Relaxed point defects in AgSe6Y4Na3S2 (P2/m)

Each is one defect in a periodic cell, named by the atoms that it adds and removes. Nearby atoms may have rearranged, and its site needn't be the most stable one. Unless it was free, the lattice is the bulk crystal's, which may come from another functional.

Y in place of one Se atom (Ag8Na24S16Se47Y33, charge +2, atomic moments summing to 0.6 μB), relaxed in r2SCAN:
128
Lattice="7.1003 -8.209 0.024 7.1003 8.209 0.024 0.0446 0 27.4504" pbc="T T T"
Ag 8.559 -4.158 0.743
Ag 8.488 4.125 0.718
Se 2.594 -1.939 1.838
Ag 5.99 -0.325 1.78
Se 9.585 1.967 1.839
Se 9.509 -2.004 1.943
Se 13.087 -0.007 1.923
Se 2.589 1.906 1.898
Se 5.989 4.114 1.919
Se 6.05 -4.062 1.958
Y 7.213 1.993 3.441
Y 7.192 -6.216 3.481
Y 3.664 -4.169 3.476
Y 3.65 4.109 3.51
Y 7.194 6.173 3.504
Y 10.738 -0.048 3.573
Y 7.268 -2.178 3.753
Y 3.674 -0.064 3.803
Se 8.376 4.053 5.022
Se 11.952 -2.087 5.148
Se 11.95 2.019 5.113
Se 4.883 2.059 5.117
Se 8.435 -4.244 5.175
Se 4.811 -2.179 5.221
Se 1.249 -0.036 5.158
Se 8.366 0.003 5.159
Na 6.012 -4.166 7.122
Na 2.435 -2.126 7.101
Na 9.591 -2.066 7.121
Na 6.032 -0.011 7.109
Na 13.101 -0.031 7.122
Na 2.47 2.015 7.113
Na 9.568 2.031 7.084
Na 6.035 4.088 7.08
Se 7.196 -6.181 8.899
Se 3.642 -4.134 8.888
Se 7.202 -2.076 8.888
Se 3.646 -0.024 8.875
Se 10.748 -0.016 8.905
Se 7.2 2.04 8.89
Se 3.652 4.086 8.879
Se 7.195 6.135 8.895
Y 8.378 -4.122 10.534
Y 4.826 -2.071 10.517
Y 1.276 -0.019 10.514
Y 8.375 -0.016 10.532
Y 4.826 2.035 10.52
Y 8.374 4.085 10.542
Y 11.924 -2.07 10.55
Y 11.925 2.032 10.554
S 6.002 -4.119 11.968
S 2.453 -2.068 11.958
S 9.549 -2.067 11.98
S 6.001 -0.017 11.964
S 13.102 -0.019 11.996
S 2.453 2.037 11.956
S 9.549 2.033 11.986
S 5.998 4.088 11.972
Na 3.623 -4.106 13.743
Na 3.623 -0.002 13.744
Na 3.622 4.102 13.744
Na 7.174 -6.161 13.758
Na 7.171 -2.055 13.751
Na 10.722 -0.005 13.768
Na 7.171 2.049 13.758
Na 7.173 6.154 13.761
S 8.367 -4.097 15.54
S 4.812 -2.043 15.528
S 1.266 0.009 15.521
S 8.364 0.008 15.541
S 4.812 2.06 15.53
S 8.366 4.114 15.541
S 11.915 -2.043 15.553
S 11.916 2.059 15.55
Y 5.993 -4.094 16.97
Y 2.442 -2.043 16.967
Y 9.543 -2.041 16.986
Y 5.99 0.008 16.974
Y 13.093 0.01 17.001
Y 2.442 2.063 16.968
Y 9.544 2.062 16.985
Y 5.991 4.114 16.972
Se 7.17 -6.138 18.619
Se 3.625 -4.095 18.604
Se 7.174 -2.04 18.615
Se 3.624 0.01 18.612
Se 10.727 0.014 18.632
Se 7.172 2.063 18.612
Se 3.621 4.121 18.607
Se 7.168 6.163 18.618
Na 8.337 -4.065 20.416
Na 4.819 -2.06 20.393
Na 11.904 -2.032 20.434
Na 1.239 0.013 20.366
Na 8.379 0.029 20.397
Na 4.822 2.09 20.378
Na 11.925 2.087 20.442
Na 8.35 4.105 20.395
Se 2.421 -2.087 22.3
Se 6.047 0.02 22.317
Se 2.401 2.119 22.314
Se 6 -4.033 22.448
Se 9.531 -1.99 22.392
Se 13.121 0.058 22.4
Se 9.554 2.129 22.361
Se 5.983 4.128 22.386
Y 3.616 0.006 23.672
Y 10.7 -4.04 23.942
Y 10.714 0.093 23.935
Y 7.203 2.059 23.94
Y 7.151 6.192 23.93
Y 7.144 -6.096 24.019
Y 3.645 -4.082 24.007
Y 7.201 -1.975 24.048
Se 4.69 2.001 25.525
Se 8.397 -4.064 25.586
Se 4.741 -1.888 25.623
Se 11.855 -1.95 25.622
Se 1.368 0.036 25.576
Se 8.387 0.078 25.622
Se 8.344 4.15 25.555
Se 11.879 2.043 25.658
Ag 5.9 -4.054 26.784
Ag 5.814 4.139 26.772
Ag 6.859 6.893 27.262
Y 3.559 0.067 27.394
Ag 10.647 0.128 27.449
Ag 6.759 1.395 27.352

Y in place of one Se atom (Ag8Na24S16Se47Y33, charge +4, atomic moments summing to 0.4 μB), loosely relaxed in r2SCAN:
128
Lattice="7.1003 -8.209 0.024 7.1003 8.209 0.024 0.0446 0 27.4504" pbc="T T T"
Ag 8.526 -4.266 0.697
Ag 8.535 4.193 0.716
Ag 8.59 -0.006 0.803
Se 6.068 -4.079 1.948
Se 9.678 -2.122 1.893
Se 2.64 -1.939 1.925
Se 13.186 0 1.921
Se 2.629 1.904 1.931
Se 9.696 2.092 1.901
Se 6.064 4.071 1.923
Y 7.211 6.163 3.506
Y 7.195 -6.192 3.561
Y 3.752 -4.101 3.582
Y 7.373 -2.176 3.599
Y 10.803 0.001 3.571
Y 7.36 2.166 3.569
Y 3.769 4.082 3.567
Y 3.558 -0.018 3.86
Se 8.471 -4.167 5.123
Se 4.959 -2.048 5.11
Se 11.989 -2.049 5.129
Se 8.379 0.001 5.053
Se 4.956 2.023 5.098
Se 8.453 4.154 5.11
Se 1.22 -0.02 5.201
Se 11.97 2.044 5.166
Na 6.013 -4.132 7.215
Na 2.461 -2.08 7.226
Na 9.586 -2.057 7.206
Na 6.044 -0.009 7.205
Na 13.083 -0.008 7.243
Na 9.578 2.034 7.208
Na 2.454 2.053 7.229
Na 6.026 4.115 7.203
Se 7.183 -6.168 8.911
Se 3.635 -4.118 8.892
Se 7.193 -2.065 8.896
Se 3.641 -0.009 8.883
Se 10.733 -0.009 8.921
Se 7.192 2.048 8.896
Se 3.638 4.099 8.888
Se 7.184 6.15 8.91
Y 1.263 -0.01 10.548
Y 8.362 -4.113 10.571
Y 4.817 -2.063 10.552
Y 11.913 -2.064 10.587
Y 8.359 -0.011 10.567
Y 4.816 2.045 10.551
Y 11.913 2.045 10.588
Y 8.361 4.096 10.573
S 5.988 -4.112 11.983
S 2.442 -2.061 11.968
S 9.536 -2.061 11.995
S 5.985 -0.009 11.977
S 13.085 -0.01 12.009
S 2.442 2.043 11.967
S 9.535 2.041 11.995
S 5.987 4.092 11.984
Na 7.161 -6.164 13.775
Na 3.608 -4.111 13.763
Na 7.156 -2.058 13.774
Na 3.608 -0.007 13.764
Na 10.708 -0.007 13.79
Na 7.157 2.045 13.775
Na 3.608 4.097 13.763
Na 7.161 6.15 13.774
S 8.334 -4.117 15.545
S 4.781 -2.064 15.533
S 1.231 -0.012 15.526
S 8.33 -0.013 15.542
S 4.779 2.04 15.533
S 8.335 4.093 15.544
S 11.887 -2.063 15.556
S 11.886 2.04 15.555
Y 5.958 -4.116 16.968
Y 2.408 -2.064 16.961
Y 9.51 -2.061 16.978
Y 5.955 -0.011 16.968
Y 13.057 -0.011 16.998
Y 2.406 2.04 16.964
Y 9.51 2.035 16.978
Y 5.958 4.091 16.966
Se 7.13 -6.161 18.629
Se 7.135 -2.06 18.62
Se 3.588 -0.012 18.622
Se 10.685 -0.015 18.642
Se 7.14 2.036 18.62
Se 3.586 4.096 18.612
Se 10.683 4.087 18.636
Se 7.132 6.137 18.626
Na 8.304 -4.08 20.333
Na 4.764 -2.087 20.32
Na 1.192 -0.015 20.292
Na 8.317 -0.022 20.348
Na 4.789 2.055 20.316
Na 8.306 4.067 20.34
Na 11.859 -2.08 20.359
Na 11.844 2.041 20.361
Se 2.348 -2.111 22.334
Se 2.362 2.101 22.302
Se 5.891 -4.062 22.417
Se 9.441 -2.083 22.414
Se 5.982 -0.013 22.373
Se 13.049 -0.031 22.364
Se 9.459 2.038 22.426
Se 5.899 4.032 22.438
Y 3.536 0.004 23.663
Y 7.065 -6.146 23.859
Y 10.694 -0.04 23.896
Y 7.056 6.1 23.934
Y 10.633 -4.099 23.983
Y 7.095 -2.045 24.002
Y 7.108 2.016 24.016
Y 10.624 4.078 23.974
Se 1.173 -0.005 25.513
Se 8.269 -4.148 25.569
Se 11.807 -2.061 25.608
Se 8.36 -0.027 25.612
Se 11.815 2.011 25.621
Se 8.299 4.094 25.582
Se 4.609 -1.897 25.69
Se 4.606 1.879 25.699
Ag 5.745 -4.042 26.796
Ag 5.814 4.064 26.758
Ag 6.157 0.012 27.096
Ag 6.932 -6.675 27.305
Ag 11.43 -0.117 27.378
Y 3.134 -0.019 27.363

Y in place of one Na atom (Ag8Na23S16Se48Y33, charge +2), relaxed in r2SCAN:
128
Lattice="7.1003 -8.209 0.024 7.1003 8.209 0.024 0.0446 0 27.4504" pbc="T T T"
Ag 1.336 0.005 0.648
Ag 8.437 -4.117 0.67
Ag 8.434 0.002 0.676
Ag 8.433 4.101 0.676
Se 5.955 -4.091 1.987
Se 2.464 -2.052 1.962
Se 9.564 -2.057 1.984
Se 5.949 0.011 1.994
Se 13.056 -0.02 2.012
Se 2.484 2.049 1.959
Se 9.584 2.051 1.968
Se 5.949 4.088 1.994
Y 7.14 -6.16 3.473
Y 7.155 -2.032 3.523
Y 3.603 -0.027 3.531
Y 7.209 2.049 3.515
Y 3.603 4.126 3.53
Y 7.155 6.131 3.523
Y 3.608 -4.108 3.571
Y 10.707 -0.002 3.594
Se 11.893 -2.062 5.199
Se 4.794 -2.048 5.175
Se 8.32 0 5.173
Se 1.255 0.057 5.237
Se 11.906 2.049 5.192
Se 8.32 4.099 5.174
Se 8.355 -4.168 5.26
Se 4.714 2.05 5.259
Na 5.897 -4.086 7.016
Na 2.408 -2.126 7.003
Na 9.505 -1.985 7.027
Na 6.017 -0.032 7.021
Na 12.995 -0.025 7.039
Y 2.405 2.05 7
Na 9.508 2.05 7.024
Na 6.018 4.134 7.022
Se 7.206 -6.159 8.781
Se 3.551 0.058 8.765
Se 3.551 4.042 8.765
Se 3.585 -4.109 8.853
Se 7.135 -2.065 8.865
Se 10.685 0 8.877
Se 7.126 2.05 8.869
Se 7.135 6.166 8.865
Y 8.309 -4.088 10.535
Y 4.775 -2.078 10.487
Y 11.876 -2.031 10.511
Y 1.208 -0.021 10.511
Y 8.304 -0.002 10.5
Y 11.825 2.05 10.513
Y 4.79 2.05 10.528
Y 8.305 4.102 10.5
S 5.937 -4.118 11.903
S 9.503 -2.065 11.919
S 2.402 -2.044 11.896
S 5.92 -0.013 11.912
S 13.037 0.009 11.927
S 2.386 2.05 11.898
S 9.495 2.05 11.934
S 5.92 4.113 11.912
Na 7.127 -6.158 13.809
Na 10.67 -4.104 13.813
Na 7.125 -2.057 13.811
Na 3.572 -0.008 13.79
Na 10.669 0.005 13.818
Na 7.124 2.05 13.808
Na 10.67 4.095 13.818
Na 7.124 6.156 13.811
S 8.304 -4.105 15.506
S 4.753 -2.056 15.494
S 11.853 -2.05 15.517
S 1.203 -0.002 15.481
S 8.303 -0.001 15.504
S 4.752 2.051 15.493
S 11.855 2.051 15.519
S 8.303 4.104 15.504
Y 5.931 -4.105 16.98
Y 2.379 -2.054 16.967
Y 9.48 -2.052 16.991
Y 5.931 -0.001 16.978
Y 13.032 -0.001 17.004
Y 2.379 2.051 16.968
Y 9.479 2.052 16.99
Y 5.93 4.104 16.977
Se 7.106 -6.157 18.593
Se 10.659 -4.104 18.603
Se 7.107 -2.052 18.592
Se 3.559 -0.002 18.579
Se 10.658 0.001 18.603
Se 7.107 2.052 18.59
Se 10.658 4.102 18.603
Se 7.107 6.156 18.592
Na 8.284 -4.104 20.475
Na 4.734 -2.053 20.465
Na 11.834 -2.052 20.489
Na 1.184 -0.001 20.451
Na 8.285 0.001 20.475
Na 4.735 2.052 20.465
Na 11.834 2.052 20.49
Na 8.285 4.103 20.475
Se 2.352 -2.055 22.331
Se 2.353 2.052 22.329
Se 5.926 -4.105 22.351
Se 9.453 -2.05 22.355
Se 5.928 0 22.351
Se 13.026 0 22.375
Se 9.452 2.052 22.358
Se 5.928 4.104 22.351
Y 10.655 -4.104 23.933
Y 3.554 -0.001 23.91
Y 10.655 0 23.939
Y 10.656 4.104 23.939
Y 7.07 -6.157 23.989
Y 7.07 -2.054 23.99
Y 7.07 2.052 23.992
Y 7.07 6.158 23.99
Se 8.309 -4.105 25.544
Se 1.209 0 25.521
Se 4.655 -2.052 25.58
Se 11.755 -2.053 25.604
Se 8.306 -0.002 25.55
Se 4.654 2.052 25.576
Se 11.757 2.052 25.605
Se 8.306 4.106 25.55
Ag 5.841 -4.104 26.792
Ag 5.834 0.002 26.796
Ag 12.941 -0.001 26.816
Ag 5.833 4.103 26.796

Y in place of one Na atom (Ag8Na23S16Se48Y33, charge +1, atomic moments summing to 0.6 μB), relaxed in r2SCAN:
128
Lattice="7.1003 -8.209 0.024 7.1003 8.209 0.024 0.0446 0 27.4504" pbc="T T T"
Ag 8.436 -4.115 0.675
Ag 1.335 0.007 0.651
Ag 8.431 0.001 0.674
Ag 8.431 4.104 0.673
Se 2.495 2.05 1.948
Se 5.947 -4.092 1.972
Se 2.464 -2.051 1.952
Se 9.565 -2.056 1.975
Se 5.94 0.001 1.98
Se 13.047 -0.016 1.997
Se 9.566 2.052 1.961
Se 5.939 4.1 1.98
Y 7.143 -6.159 3.471
Y 7.154 -2.041 3.526
Y 7.171 2.051 3.521
Y 7.152 6.141 3.526
Y 3.592 -4.111 3.571
Y 3.599 -0.021 3.559
Y 10.691 0.003 3.594
Y 3.598 4.121 3.56
Se 4.786 -2.053 5.177
Se 11.887 -2.055 5.201
Se 8.31 -0.001 5.176
Se 1.238 0.065 5.238
Se 11.897 2.05 5.19
Se 8.31 4.101 5.177
Se 8.337 -4.174 5.262
Se 4.721 2.05 5.258
Na 5.899 -4.085 7.024
Na 2.402 -2.12 7.011
Na 9.496 -1.99 7.032
Na 6.012 -0.032 7.029
Na 12.998 -0.021 7.049
Na 9.507 2.05 7.036
Y 2.404 2.05 7.011
Na 6.012 4.134 7.029
Se 7.193 -6.158 8.807
Se 3.562 0.059 8.78
Se 3.56 4.041 8.78
Se 3.588 -4.107 8.867
Se 7.139 -2.057 8.884
Se 10.688 -0.003 8.89
Se 7.131 2.05 8.892
Se 7.139 6.158 8.884
Y 8.31 -4.09 10.525
Y 4.774 -2.071 10.5
Y 11.875 -2.037 10.524
Y 1.21 -0.018 10.499
Y 8.315 0.002 10.516
Y 11.852 2.05 10.524
Y 4.787 2.05 10.54
Y 8.315 4.098 10.516
S 5.94 -4.112 11.94
S 2.401 -2.047 11.928
S 5.922 -0.01 11.945
S 2.379 2.05 11.925
S 5.921 4.11 11.945
S 9.502 -2.062 11.952
S 13.041 0.002 11.964
S 9.503 2.05 11.967
Na 7.141 -6.158 13.774
Na 3.584 -4.111 13.758
Na 10.662 -4.105 13.786
Na 7.136 -2.058 13.773
Na 3.564 -0.009 13.76
Na 10.686 0.002 13.782
Na 7.139 2.051 13.775
Na 7.137 6.159 13.772
S 8.304 -4.106 15.523
S 4.755 -2.055 15.507
S 11.855 -2.053 15.531
S 1.205 -0.002 15.498
S 8.307 -0.002 15.517
S 4.754 2.051 15.506
S 11.857 2.051 15.534
S 8.307 4.104 15.518
Y 5.93 -4.105 16.981
Y 2.381 -2.055 16.969
Y 9.482 -2.053 16.993
Y 5.93 -0.002 16.977
Y 13.03 -0.003 17.004
Y 2.382 2.051 16.97
Y 9.482 2.051 16.992
Y 5.93 4.104 16.977
Se 7.109 -6.158 18.601
Se 10.66 -4.106 18.613
Se 7.109 -2.053 18.601
Se 3.56 -0.002 18.589
Se 10.659 -0.001 18.614
Se 7.108 2.051 18.598
Se 10.658 4.102 18.614
Se 7.109 6.154 18.601
Na 1.184 -0.002 20.448
Na 8.284 -4.105 20.472
Na 4.735 -2.054 20.462
Na 11.835 -2.053 20.486
Na 8.284 -0.001 20.471
Na 4.735 2.051 20.461
Na 11.836 2.051 20.486
Na 8.284 4.102 20.471
Se 5.927 -4.105 22.334
Se 2.356 -2.053 22.312
Se 9.456 -2.053 22.336
Se 5.929 -0.001 22.333
Se 2.355 2.051 22.311
Se 9.456 2.051 22.336
Se 5.928 4.103 22.333
Se 13.028 -0.001 22.358
Y 10.655 -4.106 23.921
Y 3.554 0 23.897
Y 10.653 -0.001 23.923
Y 10.653 4.104 23.923
Y 7.074 -6.157 23.975
Y 7.074 -2.053 23.975
Y 7.074 2.051 23.975
Y 7.073 6.156 23.974
Se 8.309 -4.106 25.53
Se 1.208 -0.001 25.506
Se 8.304 -0.002 25.531
Se 8.304 4.105 25.53
Se 4.66 -2.052 25.552
Se 11.76 -2.054 25.576
Se 4.661 2.051 25.552
Se 11.761 2.052 25.579
Ag 5.839 -4.104 26.792
Ag 5.831 0 26.803
Ag 12.939 -0.002 26.816
Ag 5.831 4.104 26.803

Y in place of one Ag atom (Ag7Na24S16Se48Y33, charge +2), loosely relaxed in r2SCAN:
128
Lattice="7.1003 -8.209 0.024 7.1003 8.209 0.024 0.0446 0 27.4504" pbc="T T T"
Ag 8.476 -4.135 0.696
Ag 1.325 -0.001 0.658
Ag 8.598 -0.003 0.74
Ag 8.477 4.131 0.695
Se 2.582 -2.022 1.903
Se 2.582 2.019 1.903
Se 6.009 -4.064 1.981
Se 9.624 -2.078 1.989
Se 13.076 -0.002 1.966
Se 9.623 2.074 1.988
Se 6.01 4.06 1.981
Se 6.081 -0.002 2.116
Y 7.221 -6.169 3.505
Y 7.22 6.165 3.505
Y 3.664 -4.096 3.602
Y 10.753 -0.002 3.626
Y 3.665 4.092 3.602
Y 7.267 -2.11 3.662
Y 3.611 -0.002 3.676
Y 7.267 2.106 3.662
Se 1.237 -0.002 5.142
Se 8.389 -4.162 5.19
Se 4.841 -2.053 5.201
Se 11.958 -2.059 5.178
Se 8.389 -0.002 5.214
Se 4.841 2.049 5.201
Se 11.958 2.055 5.178
Se 8.389 4.158 5.189
Na 5.979 -4.118 7.117
Na 9.541 -2.059 7.129
Na 2.427 -2.044 7.11
Na 5.983 -0.002 7.125
Na 13.075 -0.001 7.127
Na 2.427 2.043 7.11
Na 9.54 2.057 7.128
Na 5.979 4.116 7.116
Se 7.147 -6.16 8.911
Se 3.596 -4.104 8.897
Se 7.148 -2.057 8.908
Se 3.595 -0.001 8.896
Se 10.698 -0.001 8.92
Se 7.148 2.055 8.908
Se 3.597 4.103 8.897
Se 7.147 6.159 8.911
Y 8.323 -4.106 10.543
Y 4.773 -2.052 10.531
Y 1.222 -0.001 10.522
Y 8.322 -0.001 10.54
Y 4.773 2.051 10.531
Y 8.323 4.105 10.543
Y 11.872 -2.053 10.556
Y 11.872 2.051 10.556
S 5.946 -4.105 11.98
S 2.397 -2.053 11.969
S 9.495 -2.052 11.992
S 5.947 -0.001 11.98
S 13.046 -0.001 12.006
S 2.397 2.052 11.969
S 9.495 2.051 11.992
S 5.946 4.104 11.98
Na 7.122 -6.157 13.732
Na 10.667 -4.106 13.743
Na 7.117 -2.053 13.731
Na 3.568 0 13.719
Na 10.665 0 13.743
Na 7.117 2.052 13.731
Na 10.667 4.106 13.743
Na 7.122 6.156 13.732
S 8.3 -4.104 15.519
S 4.746 -2.051 15.51
S 11.848 -2.053 15.529
S 1.201 0 15.497
S 8.295 0 15.518
S 4.746 2.051 15.51
S 11.848 2.053 15.529
S 8.3 4.105 15.519
Y 5.925 -4.105 16.94
Y 2.372 -2.053 16.934
Y 5.923 0 16.945
Y 2.372 2.053 16.934
Y 5.925 4.105 16.94
Y 9.474 -2.05 16.952
Y 13.025 0 16.962
Y 9.474 2.05 16.952
Se 7.095 -6.155 18.59
Se 10.652 -4.097 18.602
Se 7.101 -2.053 18.586
Se 3.546 0 18.58
Se 10.655 0 18.6
Se 7.101 2.053 18.586
Se 10.652 4.098 18.602
Se 7.095 6.156 18.59
Na 8.265 -4.096 20.341
Na 4.72 -2.061 20.327
Na 1.129 0.001 20.329
Na 8.27 0.001 20.339
Na 4.72 2.061 20.327
Na 8.265 4.097 20.341
Na 11.825 -2.034 20.381
Na 11.825 2.035 20.381
Se 5.853 -4.124 22.326
Se 2.283 -2.107 22.267
Se 9.419 -1.982 22.348
Se 5.89 0.001 22.284
Se 9.42 1.984 22.348
Se 2.283 2.11 22.267
Se 5.853 4.127 22.326
Se 12.953 0.001 22.408
Y 3.413 0.001 23.667
Y 7.042 -2.102 23.845
Y 7.041 2.104 23.845
Y 10.564 -4.037 23.88
Y 10.564 4.04 23.88
Y 7.027 -6.156 23.991
Y 10.639 0.001 24.001
Y 7.027 6.159 23.991
Se 8.251 -4.073 25.519
Se 4.591 -2.035 25.486
Se 1.216 0.001 25.482
Se 4.591 2.038 25.485
Se 8.251 4.075 25.519
Se 11.71 -2.075 25.617
Se 8.039 0.001 25.642
Se 11.71 2.078 25.617
Ag 5.816 -4.087 26.844
Ag 12.92 0.002 26.81
Ag 5.816 4.091 26.844
Y 5.588 0.002 26.949

Y in place of one Ag atom (Ag7Na24S16Se48Y33, charge +1, atomic moments summing to 0.6 μB), loosely relaxed in r2SCAN:
128
Lattice="7.1003 -8.209 0.024 7.1003 8.209 0.024 0.0446 0 27.4504" pbc="T T T"
Ag 1.324 -0.001 0.647
Ag 8.477 -4.131 0.676
Ag 8.559 -0.002 0.733
Ag 8.477 4.128 0.676
Se 2.56 -2.026 1.922
Se 2.561 2.023 1.921
Se 6.003 -4.068 1.98
Se 9.615 -2.073 1.992
Se 13.073 -0.002 1.969
Se 9.615 2.07 1.992
Se 6.003 4.065 1.98
Se 6.043 -0.002 2.143
Y 7.212 -6.166 3.503
Y 7.212 6.163 3.504
Y 3.658 -4.096 3.592
Y 7.252 -2.101 3.645
Y 10.746 -0.002 3.615
Y 7.252 2.098 3.645
Y 3.658 4.093 3.592
Y 3.601 -0.002 3.672
Se 8.383 -4.154 5.191
Se 4.832 -2.058 5.21
Se 11.95 -2.058 5.182
Se 1.227 -0.001 5.154
Se 8.387 -0.002 5.221
Se 4.832 2.055 5.21
Se 11.95 2.055 5.182
Se 8.383 4.151 5.192
Na 5.982 -4.124 7.089
Na 9.552 -2.063 7.101
Na 2.426 -2.048 7.088
Na 5.985 -0.001 7.105
Na 13.073 -0.001 7.101
Na 2.427 2.046 7.088
Na 9.553 2.059 7.101
Na 5.981 4.121 7.09
Se 7.149 -6.161 8.909
Se 3.601 -4.104 8.896
Se 7.153 -2.058 8.904
Se 3.597 -0.001 8.895
Se 10.703 -0.001 8.917
Se 7.153 2.056 8.904
Se 3.601 4.103 8.896
Se 7.149 6.159 8.908
Y 8.326 -4.106 10.541
Y 4.778 -2.053 10.528
Y 1.225 -0.001 10.52
Y 8.326 -0.001 10.536
Y 4.778 2.051 10.528
Y 8.326 4.104 10.541
Y 11.877 -2.052 10.554
Y 11.876 2.051 10.554
S 5.951 -4.105 11.979
S 2.403 -2.054 11.967
S 9.501 -2.052 11.99
S 5.953 -0.001 11.977
S 13.05 -0.001 12.005
S 2.403 2.053 11.967
S 9.501 2.05 11.99
S 5.951 4.104 11.979
Na 7.125 -6.156 13.748
Na 3.572 -4.104 13.735
Na 7.123 -2.052 13.747
Na 3.572 0 13.735
Na 7.123 2.052 13.747
Na 3.572 4.103 13.735
Na 7.125 6.156 13.748
Na 10.671 0 13.759
S 8.296 -4.104 15.516
S 4.744 -2.051 15.504
S 11.846 -2.052 15.525
S 1.196 0 15.493
S 8.292 0 15.515
S 4.744 2.051 15.504
S 11.846 2.053 15.525
S 8.296 4.105 15.517
Y 2.37 -2.052 16.945
Y 2.37 2.053 16.944
Y 5.919 -4.105 16.952
Y 9.472 -2.05 16.964
Y 5.918 0 16.956
Y 13.02 0 16.975
Y 9.472 2.051 16.964
Y 5.919 4.105 16.952
Se 7.094 -6.156 18.587
Se 10.647 -4.099 18.6
Se 7.097 -2.053 18.584
Se 3.542 0 18.579
Se 10.649 0 18.598
Se 7.097 2.053 18.584
Se 10.647 4.1 18.6
Se 7.094 6.157 18.587
Na 8.26 -4.096 20.392
Na 4.713 -2.063 20.377
Na 11.823 -2.033 20.428
Na 1.124 0.001 20.382
Na 8.267 0.001 20.392
Na 11.823 2.034 20.428
Na 4.713 2.064 20.377
Na 8.26 4.097 20.392
Se 5.874 -4.123 22.297
Se 2.284 -2.09 22.273
Se 9.435 -2.017 22.313
Se 5.87 0.001 22.268
Se 9.435 2.019 22.313
Se 2.284 2.092 22.272
Se 5.874 4.125 22.297
Se 12.955 0.001 22.385
Y 3.427 0.001 23.716
Y 10.586 -4.054 23.867
Y 7.051 -2.073 23.851
Y 7.051 2.075 23.85
Y 10.587 4.056 23.868
Y 7.012 -6.155 23.985
Y 10.591 0.001 23.979
Y 7.012 6.157 23.985
Se 8.265 -4.08 25.515
Se 4.609 -2.047 25.486
Se 1.194 0.001 25.488
Se 4.609 2.049 25.485
Se 8.264 4.082 25.515
Se 11.696 -2.076 25.609
Se 8.127 0.001 25.603
Se 11.696 2.078 25.61
Ag 5.828 -4.1 26.818
Ag 12.905 0.001 26.791
Ag 5.828 4.102 26.819
Y 5.659 0.002 26.923
